Relaxed structures from a DFT study of these cases:
- an O vacancy with added H and F near the interface of amorphous Al2O3 on amorphous InGaZnO4
- an O vacancy near the interface of amorphous Al2O3 on amorphous InGaZnO4

They can include metastable forms and reference structures, such as a clean host or a free molecule. Learned potentials proposed many of the starting structures, and made any amorphous part.

A periodic cell (Al52FGa20HIn20O157Zn20, charge +2), relaxed in r2SCAN:
271
Lattice="11 0 0 0 11 0 0 0 25.6374" pbc="T T T"
Ga 8.337 3.699 0.033
O 7.552 9.449 0.228
In 2.668 3.926 0.424
H 8.727 6.212 0.426
O 0.015 9.898 0.444
O 5.83 7.178 0.577
Zn 3.46 0.561 0.719
Zn 6.503 10.869 0.835
O 9.064 5.495 0.982
O 1.524 7.786 0.987
O 5.848 3.215 1.134
Ga 5.739 5.277 1.054
In 3.761 7.591 1.055
O 3.875 5.429 1.206
Zn 10.973 3.074 1.348
In 9.278 9.224 1.289
In 0.167 6.27 1.445
O 9.074 2.946 1.509
O 0.258 1.175 1.573
O 3.088 2.228 1.635
O 3.371 9.798 1.567
Zn 1.472 9.594 1.706
O 1.011 4.511 2.158
O 5.57 0.369 2.363
Ga 5.855 2.163 2.585
O 9.68 7.576 2.563
O 8.781 10.69 2.67
O 6.431 5.586 2.829
Zn 8.415 5.909 3.045
Ga 10.441 0.437 3.051
O 4.402 7.754 3.085
Ga 2.919 2.075 3.441
Zn 8.883 2.914 3.437
O 0.439 9.806 3.429
In 4.317 9.94 3.516
O 1.073 6.766 3.564
O 7.208 2.069 3.814
O 4.649 2.759 3.887
Zn 5.033 4.776 4.008
Ga 1.369 4.876 3.974
Ga 10.799 8.067 3.996
O 2.928 0.399 4.136
O 9.332 4.616 4.193
Zn 2.929 7.158 4.236
In 6.1 7.436 4.35
In 7.586 0.026 4.44
O 10.117 1.601 4.394
O 1.708 3.033 4.378
O 6.152 9.506 4.421
O 3.216 5.251 4.54
O 7.995 6.965 5
Zn 1.628 10.222 4.988
O 3.002 8.856 5.11
Ga 5.72 2.461 5.533
O 6.204 4.263 5.528
Zn 0.108 2.817 5.622
O 0.814 4.899 5.83
O 10.749 8.129 5.774
O 8.932 10.19 5.803
In 8.304 5.012 5.951
O 6.659 1.006 6.09
O 5.096 6.835 6.106
In 2.757 4.032 6.34
O 4.113 2.324 6.545
Zn 0.316 6.501 6.738
In 8.757 8.272 6.705
O 0.985 10.712 6.748
In 3.926 8.291 6.947
In 9.942 0.454 7.102
Zn 2.754 0.894 7.067
O 1.462 2.52 7.145
O 9.702 2.578 7.087
O 4.198 10.377 7.341
Zn 5.644 5.387 7.373
O 9.436 6.281 7.364
O 1.837 7.584 7.574
O 7.439 4.46 7.779
O 7.005 8.807 7.792
Ga 0.902 9.183 7.823
In 6.363 10.846 7.786
O 3.963 4.512 7.986
O 10.173 8.934 8.437
O 8.35 0.392 8.493
In 8.015 2.584 8.535
Ga 4.329 2.72 8.52
O 5.998 1.92 8.648
In 0.219 3.086 8.756
Zn 8.529 5.553 9.011
O 3.27 1.167 9.065
O 4.203 8.297 9.069
O 10.852 1.017 9.249
O 5.916 6.081 9.269
O 1.947 9.714 9.324
Ga 3.851 10.191 9.252
O 9.447 3.87 9.633
Zn 2.252 7.556 9.574
In 6.305 8.131 9.649
Zn 1.563 0.52 9.949
O 5.623 10.43 9.918
O 1.647 3.905 9.992
Ga 9.983 7.958 10.045
O 8.31 7.106 10.191
Ga 4.674 5.264 10.328
O 0.458 6.931 10.341
O 4.475 3.398 10.371
In 9.299 0.237 10.467
Zn 5.951 1.438 10.574
O 7.884 1.8 10.668
O 3.168 6.357 10.767
Ga 2.814 2.992 11.179
O 9.731 9.373 11.248
O 2.075 1.368 11.57
In 1.176 5.333 11.584
In 9.147 3.082 11.68
O 3.4 9.326 11.771
O 5.4 5.894 12.009
Zn 7.484 6.368 11.952
Ga 4.212 7.483 11.952
O 5.911 8.43 11.952
Zn 5.052 10.309 12.249
O 5.123 1.225 12.27
O 10.997 3.598 12.27
O 10.043 1.005 12.406
O 8.107 4.662 12.455
O 2.765 4.171 12.57
Ga 0.841 1.225 12.897
Ga 9.79 8.934 13.046
O 8.295 7.773 13.229
Ga 2.284 9.114 13.252
Zn 4.318 4.851 13.401
O 0.532 8.273 13.351
O 3.23 7.347 13.476
O 0.485 5.6 13.586
Ga 5.906 2.007 13.691
O 7.771 2.179 13.737
Ga 6.671 8.444 13.774
O 1.474 10.737 13.807
O 5.847 3.818 14.01
O 6.252 10.198 14.044
Al 0.039 3.96 14.066
Al 7.705 4.062 14.062
O 0.704 2.298 14.355
O 9.502 10.018 14.506
Al 0.62 6.98 14.575
In 9.307 1.141 14.771
O 9.391 3.755 14.833
O 7.434 5.567 15.049
O 3.042 9.227 15.079
O 5.708 7.591 15.212
O 4.081 5.674 15.323
Al 3.592 7.497 15.288
O 5.318 1.441 15.392
O 10.185 7.275 15.537
Al 1.851 10.435 15.552
O 1.929 6.749 15.685
Al 6.192 10.922 15.655
O 3.02 3.356 15.796
Al 5.782 5.678 15.804
O 0.643 4.226 15.938
Al 2.397 5.021 16.031
Al 8.644 6.503 15.988
Al 9.787 9.013 15.959
Al 1.357 2.469 16.068
O 7.837 0.32 16.218
O 2.194 0.945 16.301
O 8.163 8.261 16.301
Al 4.56 2.742 16.407
O 0.404 9.687 16.36
O 10.504 1.888 16.571
Al 9.801 3.602 16.658
O 5.706 4.093 16.776
O 5.524 9.74 16.779
Al 6.499 8.203 16.904
O 8.074 2.839 17.231
O 8.962 5.182 17.153
O 3.914 7.657 17.243
O 6.641 6.367 17.358
Al 7.277 4.364 17.57
Al 7.878 1.179 17.767
O 2.365 5.221 17.81
Al 4.158 9.306 17.797
O 2.679 10.127 17.756
O 4.239 1.899 17.918
Al 2.591 1.006 18.145
O 1.528 2.566 18.051
Al 0.936 9.57 18.075
Al 2.704 6.864 18.289
O 10.362 3.6 18.504
O 1.284 7.87 18.497
O 6.46 0.532 18.639
Al 10.862 1.808 18.596
O 10.172 9.117 18.616
O 6.774 8.475 18.688
O 0.819 0.216 18.834
O 9.283 0.883 18.796
Al 1.205 4.245 18.768
Al 7.234 6.766 19.105
O 7.485 4.708 19.302
Al 9.43 4.984 19.334
O 8.985 6.776 19.289
Al 10.671 7.471 19.328
Al 5.055 1.46 19.448
O 0.221 5.666 19.503
O 4.577 9.33 19.575
Al 6.387 9.955 19.736
Al 9.486 10.36 19.663
O 3.545 6.7 19.847
O 3.333 0.815 19.91
O 2.149 4.094 20.303
O 6.007 6.358 20.331
O 5.965 2.769 20.397
O 0.472 1.961 20.476
O 7.983 10.193 20.48
Al 4.898 7.746 20.634
Al 0.957 0.23 20.717
Al 6.162 4.595 20.743
O 1.993 9.73 20.802
O 5.58 0.291 20.911
Al 3.048 5.45 20.996
O 0.008 7.649 21.046
Al 3.711 10.345 20.971
O 9.587 4.647 21.071
O 10.41 10.445 21.115
O 6.247 8.729 21.412
Al 1.392 3.017 21.491
O 4.444 4.536 21.648
Al 0.085 5.799 21.555
Al 6.569 1.629 21.681
Al 1.631 8.18 21.708
O 3.686 8.37 21.878
O 1.894 6.376 21.951
Al 7.618 9.565 22.071
O 8.241 2.15 22.218
O 7.144 4.677 22.298
Al 8.752 3.877 22.372
O 2.706 2.401 22.544
O 0.631 4.189 22.503
O 1.027 0.362 22.557
O 3.811 10.883 22.803
Al 4.192 3.276 22.867
O 9.094 9.108 22.948
Al 10.671 10.168 22.869
O 7.123 0.033 23.071
O 5.555 2.126 23.075
O 10.2 6.126 23.126
Al 2.435 0.836 23.367
O 5.188 6.526 23.412
O 0.779 8.694 23.38
Al 4.333 7.991 23.459
Al 6.651 5.72 23.636
Al 9.374 7.521 23.625
Al 8.411 1.203 23.747
Al 5.362 10.938 23.662
O 9.367 3.865 24.083
Al 0.069 4.64 24.11
O 7.699 7.121 24.077
O 5.495 9.191 24.146
O 9.975 0.467 24.178
O 4.193 3.485 24.621
O 3.113 7.907 24.669
Al 1.389 7.679 24.775
O 1.978 0.65 25.033
O 7.51 2.029 25.015
Al 5.728 2.56 25.041
O 0.898 5.962 25.038
O 6.773 4.695 25.106
Al 6.635 8.181 25.06
O 5.168 0.766 25.246
O 0.812 3.377 25.229
F 9.887 7.74 25.303
Al 0.272 0.544 25.524

A periodic cell (Al52FGa20HIn20O157Zn20, charge +2), relaxed in r2SCAN:
271
Lattice="11 0 0 0 11 0 0 0 25.6374" pbc="T T T"
Ga 8.298 3.634 0.052
O 7.501 9.399 0.287
H 8.723 6.121 0.416
O 10.847 10.136 0.376
In 2.61 3.904 0.459
O 5.757 7.061 0.507
O 1.291 7.623 0.584
Zn 3.503 0.486 0.722
Zn 6.496 10.889 0.786
O 9.07 5.396 0.953
In 3.645 7.471 1
O 5.845 3.174 1.105
Ga 5.704 5.209 1.062
O 3.85 5.349 1.316
In 9.268 9.258 1.333
Zn 1.364 9.476 1.268
In 0.108 6.211 1.421
O 3.248 9.63 1.468
O 3.097 2.203 1.602
O 8.986 2.857 1.55
Zn 10.879 2.981 1.643
O 0.4 1.153 1.781
O 0.977 4.452 2.138
O 5.331 0.333 2.19
Ga 5.702 2.099 2.538
O 9.624 7.52 2.569
O 8.765 10.693 2.715
O 6.427 5.548 2.82
O 4.369 7.69 3.029
Ga 10.47 0.352 3.127
Zn 8.398 5.879 3.094
Ga 2.824 2.004 3.396
O 0.43 9.697 3.356
In 4.226 9.852 3.424
Zn 8.742 2.805 3.486
O 1.087 6.727 3.459
O 7.062 1.941 3.766
O 4.56 2.716 3.872
Zn 5.021 4.72 3.99
Ga 1.373 4.847 3.95
Ga 10.799 8.01 3.957
O 2.887 0.335 4.098
O 9.276 4.51 4.196
Zn 2.93 7.105 4.224
O 1.642 2.99 4.341
In 6.072 7.404 4.32
O 6.106 9.477 4.296
O 10.036 1.515 4.474
O 3.202 5.202 4.528
In 7.567 10.95 4.468
Zn 1.589 10.136 4.937
O 7.956 6.907 5.007
O 2.989 8.799 5.091
Ga 5.687 2.389 5.49
O 6.194 4.187 5.502
Zn 0.054 2.83 5.604
O 10.737 8.058 5.736
O 0.802 4.886 5.792
O 8.918 10.127 5.82
In 8.278 4.958 5.964
O 6.662 0.969 6.097
O 5.076 6.805 6.087
In 2.741 3.98 6.312
O 4.093 2.27 6.527
Zn 0.319 6.473 6.743
In 8.762 8.216 6.711
O 0.97 10.675 6.71
In 3.913 8.266 6.939
In 9.929 0.464 7.046
Zn 2.726 0.858 7.048
O 1.428 2.5 7.126
O 9.673 2.593 7.089
O 4.192 10.349 7.329
Zn 5.618 5.367 7.371
O 9.434 6.229 7.361
O 1.825 7.572 7.579
O 7.402 4.448 7.794
O 7.001 8.775 7.788
Ga 0.894 9.178 7.831
In 6.37 10.818 7.796
O 3.944 4.476 7.946
O 10.17 8.889 8.434
O 8.363 0.382 8.48
In 8.005 2.571 8.543
Ga 4.326 2.698 8.499
O 5.994 1.896 8.645
In 0.21 3.082 8.755
O 3.264 1.151 9.049
Zn 8.516 5.535 9.018
O 4.191 8.282 9.063
O 10.864 1.009 9.228
Ga 3.845 10.177 9.237
O 5.895 6.071 9.27
O 1.939 9.711 9.325
O 9.435 3.854 9.642
Zn 2.252 7.541 9.579
In 6.294 8.116 9.648
O 5.62 10.41 9.909
Zn 1.567 0.522 9.955
O 1.632 3.905 10
Ga 9.985 7.944 10.057
O 8.307 7.095 10.193
O 4.476 3.396 10.35
Ga 4.683 5.258 10.363
O 0.464 6.927 10.367
In 9.322 0.232 10.454
Zn 5.955 1.417 10.563
O 7.89 1.78 10.673
O 3.175 6.36 10.787
Ga 2.822 3 11.166
O 9.752 9.371 11.251
O 2.082 1.381 11.57
In 1.187 5.336 11.611
In 9.141 3.072 11.698
O 3.411 9.332 11.781
O 5.41 5.895 12.029
Zn 7.5 6.379 11.967
Ga 4.219 7.485 11.973
O 5.921 8.431 11.965
O 5.154 1.227 12.269
O 10.973 3.649 12.303
Zn 5.062 10.311 12.258
O 10.075 1.017 12.39
O 8.123 4.676 12.471
O 2.794 4.171 12.561
Ga 0.861 1.25 12.911
Ga 9.816 8.946 13.055
O 8.318 7.791 13.234
Ga 2.302 9.133 13.269
Zn 4.334 4.845 13.428
O 0.556 8.288 13.383
O 3.243 7.367 13.501
O 0.567 5.61 13.644
Ga 5.957 2.014 13.677
O 7.825 2.206 13.739
Ga 6.695 8.463 13.781
O 1.51 10.769 13.82
O 5.874 3.819 14.025
O 6.28 10.22 14.043
Al 0.033 3.996 14.099
Al 7.726 4.096 14.086
O 0.688 2.329 14.371
O 9.533 10.033 14.515
Al 0.662 7.003 14.62
In 9.345 1.153 14.788
O 9.402 3.813 14.886
O 7.449 5.611 15.056
O 3.077 9.256 15.091
O 5.728 7.63 15.228
O 4.12 5.704 15.33
Al 3.629 7.528 15.308
O 5.351 1.466 15.377
O 10.213 7.288 15.566
Al 1.895 10.473 15.565
O 1.971 6.782 15.739
Al 6.218 10.947 15.653
O 3.04 3.388 15.771
Al 5.813 5.731 15.837
O 0.666 4.256 16.021
Al 8.664 6.524 16.016
Al 9.823 9.032 15.975
Al 1.362 2.513 16.08
Al 2.452 5.053 16.063
O 7.864 0.339 16.216
O 2.198 0.998 16.303
O 8.192 8.289 16.312
Al 4.595 2.787 16.369
O 0.441 9.722 16.357
O 10.512 1.913 16.593
Al 9.787 3.613 16.717
O 5.731 4.137 16.789
O 5.546 9.777 16.783
Al 6.526 8.247 16.915
O 8.939 5.201 17.196
O 8.066 2.849 17.258
O 3.973 7.68 17.289
O 6.665 6.418 17.38
Al 7.285 4.38 17.615
O 2.732 10.195 17.733
Al 7.916 1.181 17.772
O 2.518 5.217 17.847
Al 4.19 9.34 17.814
O 4.271 1.945 17.877
Al 2.622 1.065 18.13
O 1.54 2.621 18.083
Al 0.991 9.615 18.065
Al 2.74 6.888 18.317
O 1.382 7.96 18.499
O 6.489 0.554 18.634
Al 10.872 1.819 18.628
O 10.297 3.552 18.582
O 10.222 9.115 18.599
Al 1.158 4.336 18.666
O 6.8 8.539 18.692
O 0.859 0.245 18.837
O 9.312 0.85 18.8
O 0.103 5.76 18.889
Al 7.245 6.836 19.129
O 7.522 4.754 19.343
Al 9.46 5.09 19.302
Al 10.739 7.46 19.257
Al 5.096 1.516 19.396
O 8.969 6.877 19.416
O 4.602 9.371 19.602
Al 6.42 9.999 19.746
Al 9.524 10.33 19.671
O 3.38 0.905 19.879
O 3.423 6.783 19.973
O 5.974 2.826 20.344
O 5.943 6.393 20.267
O 1.835 4.362 20.409
O 0.46 1.947 20.49
O 8.02 10.203 20.498
Al 0.979 0.221 20.72
Al 6.145 4.643 20.709
Al 4.887 7.789 20.676
O 2.085 9.784 20.773
O 5.609 0.354 20.894
Al 3.768 10.466 20.932
O 0.3 7.398 20.953
O 9.738 4.851 21.138
Al 2.998 5.519 21.114
O 10.483 10.339 21.114
O 6.257 8.759 21.436
Al 1.343 3.024 21.493
O 4.386 4.522 21.581
Al 6.544 1.718 21.662
Al 1.758 8.245 21.702
Al 0.194 5.792 21.861
O 3.688 8.359 21.938
Al 7.662 9.556 22.076
O 8.249 2.167 22.169
O 7.203 4.709 22.212
Al 8.791 3.89 22.295
O 1.991 6.348 22.368
O 1.074 0.389 22.537
O 2.699 2.421 22.508
O 0.56 4.068 22.643
O 3.872 10.923 22.764
Al 4.16 3.326 22.867
Al 10.751 10.172 22.914
O 9.128 9.084 22.968
O 7.107 0 23.084
O 5.608 2.316 23.05
O 5.257 6.446 23.231
O 0.902 8.712 23.289
Al 2.478 0.834 23.368
O 10.604 6.4 23.47
Al 4.336 7.844 23.475
Al 6.693 5.665 23.609
Al 8.411 1.181 23.696
Al 5.375 10.792 23.671
Al 9.381 7.57 23.772
O 9.987 0.515 24.062
O 9.299 3.959 24.052
O 7.717 7.064 24.101
O 5.441 9.081 24.196
Al 0.079 4.122 24.299
Al 1.385 7.098 24.309
O 4.106 3.466 24.63
O 3.102 7.512 24.606
O 2.042 0.579 25.029
O 7.522 1.996 24.985
Al 5.723 2.577 24.972
O 6.727 4.608 25.057
O 1.163 5.296 25.124
Al 6.628 8.117 25.109
O 5.184 0.758 25.155
O 0.466 2.725 25.318
Al 0.309 0.847 25.538
F 9.74 7.749 25.467

A periodic cell (Al52FGa20HIn20O157Zn20, charge +2), relaxed in r2SCAN:
271
Lattice="11 0 0 0 11 0 0 0 25.6374" pbc="T T T"
Ga 8.272 3.669 0.126
O 7.613 9.537 0.24
O 0.205 9.914 0.306
H 8.689 6.12 0.394
In 2.591 3.987 0.464
O 5.802 7.235 0.591
Zn 6.75 0.196 0.663
Zn 3.542 0.575 0.696
Ga 5.707 5.333 1.047
O 8.982 5.412 0.991
In 3.696 7.623 1.022
O 1.443 7.785 0.995
O 5.813 3.252 1.127
O 3.848 5.485 1.216
In 9.37 9.252 1.257
In 0.166 6.185 1.381
O 3.021 2.248 1.604
O 9.039 2.843 1.561
Zn 10.961 2.903 1.563
O 3.337 9.797 1.551
O 0.334 0.988 1.703
Zn 1.477 9.731 1.875
O 5.563 0.38 2.175
O 0.92 4.412 2.249
O 9.696 7.55 2.542
Ga 5.811 2.15 2.553
O 8.815 10.645 2.69
O 6.411 5.601 2.831
Zn 8.409 5.92 3.036
O 4.388 7.768 3.064
Ga 10.435 0.384 3.182
Ga 2.887 2.056 3.418
In 4.37 9.949 3.433
Zn 8.819 2.907 3.489
O 0.424 9.749 3.515
O 1.091 6.715 3.555
O 7.15 2.018 3.809
O 4.62 2.729 3.872
O 2.911 0.348 4.042
Ga 1.351 4.847 4.016
Zn 5.026 4.755 4.007
Ga 10.795 7.982 3.999
O 9.293 4.612 4.2
Zn 2.935 7.144 4.221
In 6.09 7.436 4.324
O 1.718 2.99 4.432
O 6.163 9.517 4.388
In 7.612 0.004 4.466
O 10.072 1.607 4.451
O 3.21 5.229 4.55
O 7.987 6.977 4.996
Zn 1.686 10.186 5.03
O 3.04 8.829 5.124
Ga 5.731 2.428 5.511
O 6.204 4.232 5.51
Zn 0.109 2.795 5.674
O 10.748 8.075 5.778
O 8.963 10.182 5.829
O 0.805 4.865 5.864
In 8.278 5.03 5.953
O 6.694 0.998 6.112
O 5.124 6.824 6.104
In 2.77 3.993 6.339
O 4.134 2.288 6.547
In 8.769 8.258 6.711
Zn 0.32 6.476 6.77
O 1.005 10.692 6.771
In 3.954 8.279 6.952
Zn 2.763 0.883 7.113
O 9.724 2.545 7.138
In 9.96 0.422 7.167
O 1.479 2.499 7.188
Zn 5.646 5.381 7.382
O 9.426 6.272 7.379
O 4.214 10.371 7.359
O 1.848 7.565 7.595
O 7.433 4.448 7.78
O 7.016 8.799 7.794
Ga 0.926 9.165 7.849
In 6.384 10.838 7.804
O 3.977 4.495 7.972
O 8.363 0.373 8.545
In 8.031 2.577 8.55
Ga 4.362 2.714 8.516
O 10.194 8.932 8.459
O 6.024 1.905 8.664
In 0.23 3.086 8.792
Zn 8.512 5.555 9.023
O 3.3 1.164 9.097
O 4.224 8.286 9.072
O 10.869 1.012 9.298
O 5.941 6.075 9.288
O 1.972 9.709 9.344
Ga 3.874 10.179 9.267
O 9.438 3.872 9.642
Zn 2.277 7.548 9.587
In 6.323 8.131 9.659
O 5.644 10.415 9.937
Zn 1.587 0.506 9.976
O 1.652 3.926 10.012
Ga 10.005 7.973 10.08
O 8.33 7.122 10.203
O 4.508 3.401 10.36
Ga 4.706 5.264 10.364
O 0.489 6.963 10.397
In 9.321 0.247 10.528
Zn 5.971 1.432 10.583
O 7.905 1.797 10.71
O 3.199 6.369 10.787
Ga 2.841 2.998 11.153
O 9.774 9.384 11.302
O 2.076 1.395 11.577
In 1.241 5.377 11.639
In 9.148 3.118 11.697
O 3.429 9.327 11.793
O 5.415 5.899 12.038
Zn 7.492 6.387 11.96
Ga 4.236 7.484 11.988
O 5.94 8.423 11.973
O 5.161 1.228 12.283
O 10.936 3.789 12.294
Zn 5.085 10.309 12.269
O 10.083 1.069 12.472
O 2.825 4.171 12.538
O 8.067 4.671 12.459
Ga 0.893 1.255 12.946
Ga 9.825 8.905 13.099
O 8.326 7.756 13.247
Ga 2.304 9.118 13.266
Zn 4.341 4.837 13.423
O 0.566 8.26 13.419
O 3.234 7.352 13.506
Ga 5.951 2.022 13.694
O 0.754 5.602 13.745
O 7.817 2.218 13.779
Ga 6.712 8.447 13.794
O 1.502 10.752 13.818
O 5.867 3.822 14.047
O 6.29 10.205 14.04
Al 0.057 4.032 14.088
Al 7.728 4.1 14.088
O 0.825 2.435 14.315
O 9.508 9.98 14.55
Al 0.695 7.017 14.698
In 9.309 1.089 14.764
O 9.425 3.895 14.855
O 7.433 5.602 15.06
O 3.097 9.253 15.075
O 5.705 7.613 15.212
O 4.101 5.693 15.319
Al 3.661 7.528 15.302
O 5.338 1.447 15.381
O 10.219 7.269 15.611
Al 1.909 10.458 15.558
Al 6.205 10.929 15.65
O 3.041 3.374 15.771
Al 5.796 5.692 15.828
O 1.994 6.815 15.854
Al 2.457 5.031 16.047
Al 8.662 6.494 16.013
Al 1.357 2.497 16.056
O 0.667 4.248 16.101
Al 9.799 9.014 16.053
O 7.847 0.304 16.214
O 2.208 0.987 16.275
O 8.159 8.246 16.296
O 0.452 9.699 16.316
Al 4.582 2.765 16.373
O 10.482 1.887 16.452
Al 9.783 3.588 16.676
O 5.712 4.112 16.788
O 5.537 9.758 16.771
Al 6.497 8.212 16.908
O 8.051 2.84 17.22
O 8.922 5.175 17.203
O 3.982 7.68 17.277
O 6.624 6.389 17.373
Al 7.264 4.36 17.611
Al 7.896 1.18 17.747
O 2.709 10.177 17.7
O 2.547 5.184 17.838
Al 4.175 9.34 17.794
O 4.251 1.94 17.885
Al 0.957 9.617 18.019
Al 2.613 1.05 18.113
O 1.5 2.555 18.052
Al 2.647 6.895 18.166
O 10.294 3.508 18.529
O 1.32 7.976 18.492
O 10.132 9.101 18.469
O 6.462 0.562 18.601
Al 1.137 4.298 18.579
Al 10.87 1.793 18.692
O 6.776 8.511 18.682
O 0.829 0.197 18.834
O 9.303 0.843 18.755
O 0.107 5.746 18.84
Al 7.207 6.794 19.116
Al 10.666 7.44 19.216
O 7.48 4.755 19.337
Al 9.46 5.049 19.257
Al 5.083 1.525 19.409
O 8.937 6.841 19.379
O 4.582 9.375 19.568
Al 9.472 10.307 19.608
Al 6.396 10.004 19.698
O 3.338 0.89 19.863
O 3.238 6.882 19.929
O 5.851 6.371 20.229
O 1.882 4.191 20.277
O 5.967 2.823 20.369
O 0.435 1.858 20.516
O 7.976 10.247 20.459
Al 4.891 7.809 20.638
Al 0.967 0.118 20.713
Al 6.148 4.635 20.736
O 2.11 9.697 20.733
O 5.574 0.363 20.863
Al 2.976 5.404 20.944
O 0.232 7.447 20.91
Al 3.773 10.474 20.905
O 9.785 4.734 21.015
O 10.435 10.292 21.045
Al 1.981 7.923 21.198
O 6.229 8.771 21.374
Al 1.302 3.001 21.464
O 4.384 4.546 21.572
Al 6.549 1.711 21.704
Al 0.145 5.805 21.864
O 3.714 8.276 21.911
O 1.95 6.251 22.084
Al 7.555 9.641 22.051
O 8.229 2.286 22.186
O 7.2 4.853 22.241
Al 8.818 4.044 22.336
O 1.037 0.236 22.548
O 2.674 2.385 22.478
O 0.554 4.029 22.649
O 3.863 10.906 22.727
Al 10.55 10.177 22.85
Al 4.109 3.351 22.864
O 8.955 9.15 22.931
O 7.059 0.164 23.008
O 5.584 2.383 23.062
O 10.077 6.092 23.226
Al 2.453 0.797 23.311
O 5.14 6.509 23.548
Al 4.257 7.975 23.538
O 0.267 8.664 23.584
Al 8.438 1.357 23.724
Al 6.689 5.81 23.662
Al 9.543 7.651 23.694
Al 5.355 10.88 23.676
O 9.933 0.484 24.13
O 9.272 3.704 24.115
O 5.514 9.171 24.138
O 7.754 7.166 24.174
Al 0.044 4.056 24.308
O 4.046 3.504 24.627
O 2.967 8.265 24.677
O 2.085 0.471 24.976
Al 5.668 2.661 24.983
Al 1.262 8.624 25.022
O 5.136 0.84 25.147
O 7.46 1.944 25.105
O 6.72 4.65 25.064
Al 6.686 8.243 25.114
O 0.498 2.601 25.267
O 0.968 5.177 25.318
Al 0.36 0.774 25.462
F 9.882 7.634 25.486
